Relaxed crystal structures

ErCu6O8Cl (Fm-3m), relaxed in r2SCAN+U:
{"group": "Fm-3m", "cell": {"a": 9.174}, "sites": [["Er", "4a", 0, 0, 0], ["Cu", "24d", 0, 0.25, 0.25], ["Cl", "4b", 0.5, 0.5, 0.5], ["O", "32f", 0.1435, 0.1435, 0.1435]]}

Cu5(SeO3)4Cl2 (P21/c), relaxed in r2SCAN+U:
{"group": "P2_1/c", "cell": {"a": 10.939, "b": 8.323, "c": 7.563, "beta": 90.82}, "sites": [["Cu", "2a", 0, 0, 0], ["Cu", "4e", 0.1324, 0.1283, 0.6587], ["Cu", "4e", 0.3584, 0.5034, 0.9234], ["Se", "4e", 0.1214, 0.6867, 0.8347], ["Se", "4e", 0.3197, 0.0962, 0.0054], ["Cl", "4e", 0.4632, 0.6188, 0.1578], ["O", "4e", 0.002, 0.7335, 0.4593], ["O", "4e", 0.0223, 0.5358, 0.7607], ["O", "4e", 0.1974, 0.0339, 0.8817], ["O", "4e", 0.2, 0.5933, 0.9998], ["O", "4e", 0.2809, 0.2114, 0.5652], ["O", "4e", 0.2851, 0.511, 0.689]]}
